Relaxed structures from a DFT study of SiF4 adsorbed on AlN(0001), with NH2 on three in four of the top Al atoms and NH3 on the rest

They can include metastable forms and reference structures, such as a clean host or a free molecule. Learned potentials proposed many of the starting structures, and made any amorphous part.

A slab (Al48F4H36N60Si), relaxed in r2SCAN+rVV10 with the first 57 atoms held:
149
Lattice="10.7517 0 0 -5.3759 9.3113 0 0 0 29" pbc="T T F"
H 1.787 0.009 5
H -0.886 1.552 5
H 1.786 3.095 5
H 7.163 3.113 5
H 4.49 4.656 5
H 1.787 6.216 5
H 7.163 6.199 5
H -0.885 7.759 5
H 1.787 9.303 5
N 7.169 0.002 6.022
N 4.48 1.552 6.023
N 9.854 1.552 6.022
N 1.793 3.106 6.022
N 7.169 3.103 6.022
N -0.896 4.656 6.023
N 4.478 4.656 6.022
N -3.583 6.209 6.023
N 1.793 6.206 6.022
N -0.897 7.76 6.023
N 4.48 7.759 6.023
N -3.583 9.31 6.023
Al 3.621 0.063 6.587
Al 0.896 1.552 6.617
Al 6.199 1.552 6.587
Al 3.62 3.041 6.587
Al -1.755 3.167 6.587
Al 0.823 4.656 6.587
Al 6.272 4.656 6.617
Al -1.755 6.144 6.587
Al 3.62 6.271 6.587
Al 0.896 7.76 6.617
Al 6.199 7.759 6.587
Al 3.621 9.248 6.587
N 3.584 0 8.482
N 8.96 0 8.482
N 0.896 1.552 8.482
N 6.272 1.552 8.482
N -1.792 3.104 8.482
N 3.584 3.104 8.482
N 0.896 4.656 8.482
N 6.272 4.656 8.482
N -1.792 6.207 8.482
N 3.584 6.207 8.482
N -4.48 7.759 8.482
N 0.896 7.759 8.482
Al 1.792 0 9.07
Al 7.168 0 9.07
Al -0.896 1.552 9.07
Al 4.48 1.552 9.07
Al 1.792 3.104 9.07
Al 7.168 3.104 9.07
Al -0.896 4.656 9.07
Al 4.48 4.656 9.07
Al -3.584 6.207 9.07
Al 1.792 6.207 9.07
Al -0.896 7.759 9.07
Al 4.48 7.759 9.07
N 1.791 0.005 10.948
N -0.89 1.551 10.948
N 7.165 3.109 10.947
N 7.164 6.204 10.948
N -0.891 7.757 10.947
N 1.789 9.306 10.947
N 4.478 1.553 10.957
N 1.789 3.102 10.954
N -0.894 4.657 10.956
N 4.482 4.654 10.954
N 1.793 6.21 10.954
N 4.48 7.758 10.957
Al 8.958 0.004 11.557
Al 0.897 1.553 11.583
Al 6.277 1.552 11.554
Al 3.579 3.107 11.57
Al 8.957 3.099 11.556
Al 0.9 4.657 11.57
Al 6.27 4.657 11.583
Al -1.797 6.212 11.559
Al 3.584 6.202 11.571
Al -4.473 7.762 11.56
Al 0.896 7.757 11.581
Al -1.793 9.304 11.558
N 8.957 0.006 13.435
N 6.278 1.551 13.43
N 8.956 3.098 13.431
N -1.802 6.211 13.437
N -4.471 7.768 13.439
N -1.789 9.3 13.436
N 0.899 1.554 13.464
N 3.577 3.1 13.459
N 0.895 4.663 13.458
N 6.268 4.658 13.463
N 3.591 6.204 13.461
N 0.896 7.755 13.46
Al 4.487 1.542 13.973
Al -0.908 4.654 13.977
Al 4.485 7.77 13.98
Al 1.801 0.008 14.074
Al 7.165 0.002 14.066
Al 9.853 1.553 14.072
Al 1.781 3.106 14.091
Al 7.17 3.102 14.069
Al 4.484 4.645 14.092
Al 1.799 6.214 14.088
Al 7.159 6.21 14.072
Al -0.893 7.75 14.071
N 1.891 0.09 15.934
N -0.861 1.5 15.932
N 4.53 1.466 15.909
N 1.652 3.155 15.937
N 7.206 3.164 15.924
N 4.514 4.511 15.939
N -1.001 4.664 15.913
N 7.058 6.245 15.934
N 1.899 6.308 15.932
N -0.854 7.648 15.931
N 4.565 7.84 15.918
N 1.768 9.306 15.937
H 5.37 0.938 16.198
H 3.668 0.992 16.229
H -0.054 2.052 16.226
H 6.32 3.562 16.236
H -1.891 4.203 16.188
H -0.976 5.649 16.228
H 5.415 7.325 16.215
H 1.874 8.318 16.184
H 4.616 8.838 16.199
H 7.99 0.423 16.301
H 1.1 0.582 16.334
H 4.589 2.415 16.284
H -0.216 4.136 16.298
H 7.037 5.31 16.327
H 3.728 7.423 16.327
H -0.019 8.073 16.318
H 9.116 1.949 16.406
H 7.251 2.272 16.401
H 1.775 4.053 16.385
H 3.674 4.192 16.401
H 2.62 5.783 16.404
H -2.886 6.668 16.379
H -1.604 8.144 16.398
H -3.514 8.498 16.392
H 2.038 2.43 16.526
H 4.975 5.198 16.521
H 1.081 6.358 16.524
F 2.332 8.134 18.65
F 0.029 9.303 18.602
F 7.568 1.396 18.66
Si 6.881 0.067 19.108
F 6.843 0.057 20.671

A slab (Al48F4H36N60Si), relaxed in r2SCAN+rVV10 with the first 57 atoms held:
149
Lattice="10.7517 0 0 -5.3759 9.3113 0 0 0 29" pbc="T T F"
H 1.787 0.009 5
H -0.886 1.552 5
H 1.786 3.095 5
H 7.163 3.113 5
H 4.49 4.656 5
H 1.787 6.216 5
H 7.163 6.199 5
H -0.885 7.759 5
H 1.787 9.303 5
N 7.169 0.002 6.022
N 4.48 1.552 6.023
N 9.854 1.552 6.022
N 1.793 3.106 6.022
N 7.169 3.103 6.022
N -0.896 4.656 6.023
N 4.478 4.656 6.022
N -3.583 6.209 6.023
N 1.793 6.206 6.022
N -0.897 7.76 6.023
N 4.48 7.759 6.023
N -3.583 9.31 6.023
Al 3.621 0.063 6.587
Al 0.896 1.552 6.617
Al 6.199 1.552 6.587
Al 3.62 3.041 6.587
Al -1.755 3.167 6.587
Al 0.823 4.656 6.587
Al 6.272 4.656 6.617
Al -1.755 6.144 6.587
Al 3.62 6.271 6.587
Al 0.896 7.76 6.617
Al 6.199 7.759 6.587
Al 3.621 9.248 6.587
N 3.584 0 8.482
N 8.96 0 8.482
N 0.896 1.552 8.482
N 6.272 1.552 8.482
N -1.792 3.104 8.482
N 3.584 3.104 8.482
N 0.896 4.656 8.482
N 6.272 4.656 8.482
N -1.792 6.207 8.482
N 3.584 6.207 8.482
N -4.48 7.759 8.482
N 0.896 7.759 8.482
Al 1.792 0 9.07
Al 7.168 0 9.07
Al -0.896 1.552 9.07
Al 4.48 1.552 9.07
Al 1.792 3.104 9.07
Al 7.168 3.104 9.07
Al -0.896 4.656 9.07
Al 4.48 4.656 9.07
Al -3.584 6.207 9.07
Al 1.792 6.207 9.07
Al -0.896 7.759 9.07
Al 4.48 7.759 9.07
N 1.791 0.007 10.946
N 7.162 6.203 10.946
N -0.889 7.757 10.946
N -0.893 1.549 10.951
N 4.48 1.554 10.957
N 1.787 3.103 10.951
N 7.168 3.109 10.952
N -0.895 4.654 10.957
N 4.483 4.652 10.951
N 1.794 6.213 10.951
N 4.478 7.759 10.958
N 1.788 9.31 10.951
Al 8.954 0.003 11.567
Al 0.895 1.554 11.581
Al 6.278 1.556 11.567
Al 3.576 3.107 11.566
Al 8.96 3.097 11.567
Al 0.902 4.662 11.566
Al 6.271 4.655 11.583
Al -1.798 6.211 11.553
Al 3.585 6.199 11.567
Al -4.474 7.762 11.554
Al 0.898 7.759 11.582
Al -1.792 9.304 11.552
N -1.805 6.211 13.428
N -4.47 7.769 13.431
N -1.789 9.299 13.427
N 0.896 1.554 13.459
N 6.274 1.564 13.451
N -1.784 3.096 13.45
N 3.564 3.099 13.451
N 0.901 4.675 13.45
N 6.27 4.656 13.462
N 3.598 6.192 13.452
N 0.899 7.759 13.46
N 3.572 9.308 13.451
Al 4.474 1.545 13.968
Al -0.9 4.664 13.971
Al 4.488 7.758 13.971
Al 1.804 0.007 14.058
Al 7.154 0.005 14.089
Al 9.857 1.539 14.088
Al 1.767 3.111 14.082
Al 7.178 3.113 14.089
Al 4.486 4.63 14.086
Al 1.809 6.224 14.085
Al 7.16 6.213 14.066
Al -0.896 7.748 14.062
N 1.856 0.07 15.932
N 7.004 0.055 15.933
N 9.895 1.385 15.929
N 4.423 1.452 15.9
N 1.579 3.153 15.922
N 7.299 3.212 15.932
N 4.53 4.432 15.927
N -0.939 4.747 15.901
N 7.039 6.228 15.929
N 1.95 6.355 15.928
N -0.847 7.626 15.917
N 4.564 7.738 15.904
H 0.976 0.518 16.198
H 5.22 0.872 16.2
H 3.531 1.002 16.181
H -1.839 4.361 16.214
H 7.044 5.257 16.238
H -0.864 5.752 16.171
H 5.392 7.173 16.185
H -0.031 8.139 16.248
H 4.671 8.704 16.234
H 4.511 2.397 16.282
H -0.166 4.186 16.27
H 3.687 7.34 16.257
H -3.601 8.443 16.312
H 7.191 0.916 16.423
H 9.075 1.088 16.437
H 7.971 2.635 16.417
H 1.789 4.015 16.404
H 3.677 4.164 16.396
H 2.588 5.729 16.398
H -2.926 6.638 16.418
H -1.62 8.05 16.414
H -0.338 2.07 16.463
H 1.888 2.381 16.495
H 6.447 3.295 16.47
H 5.04 5.078 16.515
H 1.126 6.478 16.501
H 1.968 8.575 16.465
F 2.611 1.606 18.616
F 0.567 0.031 18.662
F -2.426 8.36 18.657
Si 2.046 0.236 19.116
F 2.062 0.269 20.679

A slab (Al48F4H36N60Si), relaxed in r2SCAN+rVV10 with the first 57 atoms held:
149
Lattice="10.7517 0 0 -5.3759 9.3113 0 0 0 29" pbc="T T F"
H 1.787 0.009 5
H -0.886 1.552 5
H 1.786 3.095 5
H 7.163 3.113 5
H 4.49 4.656 5
H 1.787 6.216 5
H 7.163 6.199 5
H -0.885 7.759 5
H 1.787 9.303 5
N 7.169 0.002 6.022
N 4.48 1.552 6.023
N 9.854 1.552 6.022
N 1.793 3.106 6.022
N 7.169 3.103 6.022
N -0.896 4.656 6.023
N 4.478 4.656 6.022
N -3.583 6.209 6.023
N 1.793 6.206 6.022
N -0.897 7.76 6.023
N 4.48 7.759 6.023
N -3.583 9.31 6.023
Al 3.621 0.063 6.587
Al 0.896 1.552 6.617
Al 6.199 1.552 6.587
Al 3.62 3.041 6.587
Al -1.755 3.167 6.587
Al 0.823 4.656 6.587
Al 6.272 4.656 6.617
Al -1.755 6.144 6.587
Al 3.62 6.271 6.587
Al 0.896 7.76 6.617
Al 6.199 7.759 6.587
Al 3.621 9.248 6.587
N 3.584 0 8.482
N 8.96 0 8.482
N 0.896 1.552 8.482
N 6.272 1.552 8.482
N -1.792 3.104 8.482
N 3.584 3.104 8.482
N 0.896 4.656 8.482
N 6.272 4.656 8.482
N -1.792 6.207 8.482
N 3.584 6.207 8.482
N -4.48 7.759 8.482
N 0.896 7.759 8.482
Al 1.792 0 9.07
Al 7.168 0 9.07
Al -0.896 1.552 9.07
Al 4.48 1.552 9.07
Al 1.792 3.104 9.07
Al 7.168 3.104 9.07
Al -0.896 4.656 9.07
Al 4.48 4.656 9.07
Al -3.584 6.207 9.07
Al 1.792 6.207 9.07
Al -0.896 7.759 9.07
Al 4.48 7.759 9.07
N 1.791 0.007 10.946
N 7.162 6.203 10.946
N -0.89 7.757 10.946
N -0.892 1.549 10.952
N 4.48 1.554 10.958
N 1.787 3.103 10.951
N 7.169 3.108 10.951
N -0.895 4.654 10.957
N 4.483 4.651 10.951
N 1.794 6.212 10.951
N 4.478 7.759 10.957
N 1.788 9.31 10.951
Al 8.954 0.003 11.566
Al 0.896 1.554 11.583
Al 6.278 1.556 11.567
Al 3.575 3.107 11.567
Al 8.96 3.097 11.567
Al 0.903 4.661 11.566
Al 6.27 4.654 11.582
Al -1.798 6.211 11.552
Al 3.586 6.199 11.566
Al -4.473 7.763 11.553
Al 0.898 7.759 11.58
Al -1.793 9.305 11.554
N -1.805 6.211 13.427
N -4.47 7.769 13.427
N -1.789 9.298 13.431
N 0.896 1.554 13.462
N 6.274 1.564 13.451
N -1.783 3.096 13.451
N 3.563 3.099 13.452
N 0.901 4.675 13.451
N 6.27 4.654 13.46
N 3.598 6.194 13.45
N 0.898 7.759 13.459
N 3.572 9.308 13.45
Al 4.474 1.545 13.971
Al -0.9 4.664 13.968
Al 4.489 7.759 13.97
Al 1.8 0.004 14.066
Al 7.155 0.005 14.088
Al 9.858 1.538 14.089
Al 1.767 3.111 14.086
Al 7.178 3.113 14.089
Al 4.485 4.633 14.085
Al 1.811 6.225 14.082
Al 7.158 6.213 14.062
Al -0.896 7.746 14.057
N 1.873 0.102 15.929
N 7.003 0.051 15.929
N 9.883 1.384 15.932
N 4.418 1.49 15.904
N 1.573 3.172 15.927
N 7.297 3.219 15.933
N 4.528 4.445 15.928
N -0.955 4.755 15.9
N 7.027 6.232 15.917
N 1.94 6.368 15.922
N -0.868 7.67 15.931
N 4.579 7.751 15.901
H 1.029 0.582 16.238
H 5.201 0.914 16.235
H 3.515 1.056 16.184
H -1.856 4.356 16.2
H 7.063 5.269 16.248
H -0.898 5.753 16.18
H 5.412 7.183 16.171
H -0.04 8.207 16.197
H 4.695 8.723 16.215
H 4.513 2.448 16.257
H -0.181 4.206 16.282
H 3.707 7.362 16.269
H -1.64 8.209 16.311
H 7.154 0.909 16.436
H 9.047 1.091 16.416
H 7.948 2.626 16.424
H 1.767 4.045 16.397
H 3.666 4.205 16.397
H 2.58 5.755 16.406
H -2.971 6.69 16.415
H -3.54 8.527 16.419
H -0.371 2.081 16.471
H 1.876 2.407 16.515
H 6.441 3.32 16.464
H 5.045 5.098 16.502
H 1.116 6.489 16.494
H 1.962 8.57 16.463
F 0.079 6.25 18.614
F -2.303 7.239 18.656
F -0.259 8.809 18.66
Si -0.822 7.426 19.114
F -0.802 7.396 20.677

A slab (Al48F4H36N60Si), relaxed in r2SCAN+rVV10 with the first 57 atoms held:
149
Lattice="10.7517 0 0 -5.3759 9.3113 0 0 0 29" pbc="T T F"
H 1.787 0.009 5
H -0.886 1.552 5
H 1.786 3.095 5
H 7.163 3.113 5
H 4.49 4.656 5
H 1.787 6.216 5
H 7.163 6.199 5
H -0.885 7.759 5
H 1.787 9.303 5
N 7.169 0.002 6.022
N 4.48 1.552 6.023
N 9.854 1.552 6.022
N 1.793 3.106 6.022
N 7.169 3.103 6.022
N -0.896 4.656 6.023
N 4.478 4.656 6.022
N -3.583 6.209 6.023
N 1.793 6.206 6.022
N -0.897 7.76 6.023
N 4.48 7.759 6.023
N -3.583 9.31 6.023
Al 3.621 0.063 6.587
Al 0.896 1.552 6.617
Al 6.199 1.552 6.587
Al 3.62 3.041 6.587
Al -1.755 3.167 6.587
Al 0.823 4.656 6.587
Al 6.272 4.656 6.617
Al -1.755 6.144 6.587
Al 3.62 6.271 6.587
Al 0.896 7.76 6.617
Al 6.199 7.759 6.587
Al 3.621 9.248 6.587
N 3.584 0 8.482
N 8.96 0 8.482
N 0.896 1.552 8.482
N 6.272 1.552 8.482
N -1.792 3.104 8.482
N 3.584 3.104 8.482
N 0.896 4.656 8.482
N 6.272 4.656 8.482
N -1.792 6.207 8.482
N 3.584 6.207 8.482
N -4.48 7.759 8.482
N 0.896 7.759 8.482
Al 1.792 0 9.07
Al 7.168 0 9.07
Al -0.896 1.552 9.07
Al 4.48 1.552 9.07
Al 1.792 3.104 9.07
Al 7.168 3.104 9.07
Al -0.896 4.656 9.07
Al 4.48 4.656 9.07
Al -3.584 6.207 9.07
Al 1.792 6.207 9.07
Al -0.896 7.759 9.07
Al 4.48 7.759 9.07
N -0.892 1.548 10.948
N 1.786 3.103 10.947
N 7.166 3.108 10.948
N 4.485 4.654 10.949
N 1.792 6.214 10.949
N 1.795 0.006 10.951
N 4.477 1.552 10.96
N -0.898 4.657 10.96
N 7.167 6.202 10.951
N -0.893 7.758 10.95
N 4.482 7.759 10.953
N 1.788 9.306 10.952
Al 8.958 0.001 11.562
Al 0.895 1.554 11.581
Al 6.276 1.555 11.56
Al 3.575 3.111 11.563
Al 8.957 3.094 11.561
Al 0.902 4.66 11.563
Al 6.272 4.654 11.586
Al -1.796 6.213 11.563
Al 3.586 6.203 11.561
Al -4.473 7.76 11.557
Al 0.894 7.757 11.579
Al -1.791 9.305 11.566
N 6.274 1.559 13.438
N 3.564 3.109 13.443
N 8.962 3.091 13.437
N 0.9 4.673 13.44
N 3.593 6.203 13.439
N -4.469 7.763 13.43
N 3.576 9.305 13.443
N 0.895 1.554 13.457
N 6.272 4.654 13.466
N -1.795 6.219 13.457
N 0.884 7.756 13.463
N -1.778 9.294 13.459
Al 4.481 1.564 13.974
Al -0.898 4.653 13.964
Al 4.489 7.757 13.982
Al 1.79 0.002 14.066
Al 7.163 0.006 14.062
Al 9.857 1.539 14.086
Al 1.77 3.112 14.087
Al 7.175 3.105 14.086
Al 4.478 4.65 14.079
Al 1.808 6.22 14.077
Al 7.156 6.212 14.087
Al -0.891 7.74 14.069
N 6.972 0.01 15.896
N 1.861 0.148 15.902
N 9.831 1.361 15.921
N 4.419 1.717 15.896
N 1.571 3.195 15.918
N 7.255 3.179 15.928
N 4.521 4.525 15.924
N -0.969 4.554 15.864
N 7.032 6.213 15.924
N 1.949 6.368 15.898
N 4.59 7.76 15.908
N -0.873 8.057 16.032
H 0.047 8.621 15.981
H -1.599 8.782 15.999
H 4.512 2.734 16.098
H -0.207 3.912 16.137
H -1.883 4.139 16.112
H 1.036 0.654 16.212
H 3.517 1.368 16.248
H 5.405 7.174 16.181
H 4.735 8.73 16.216
H 7.168 5.279 16.301
H 2.67 5.806 16.326
H 3.72 7.398 16.303
H 7.039 0.854 16.443
H 8.991 1.011 16.358
H 5.142 1.234 16.417
H 1.715 4.087 16.372
H 5.139 5.136 16.444
H -0.847 5.389 16.435
H 1.94 8.533 16.433
H -0.46 2.01 16.542
H 1.847 2.456 16.547
H 7.849 2.561 16.457
H 6.424 3.396 16.461
H 3.686 4.358 16.466
H -3.157 6.809 16.514
H -3.446 8.686 16.55
H 1.18 6.405 16.554
F -0.287 6.248 17.786
Si -0.852 7.823 17.864
F 3.998 0.063 18.095
F -2.257 7.26 18.428
F 0.546 8.212 18.573
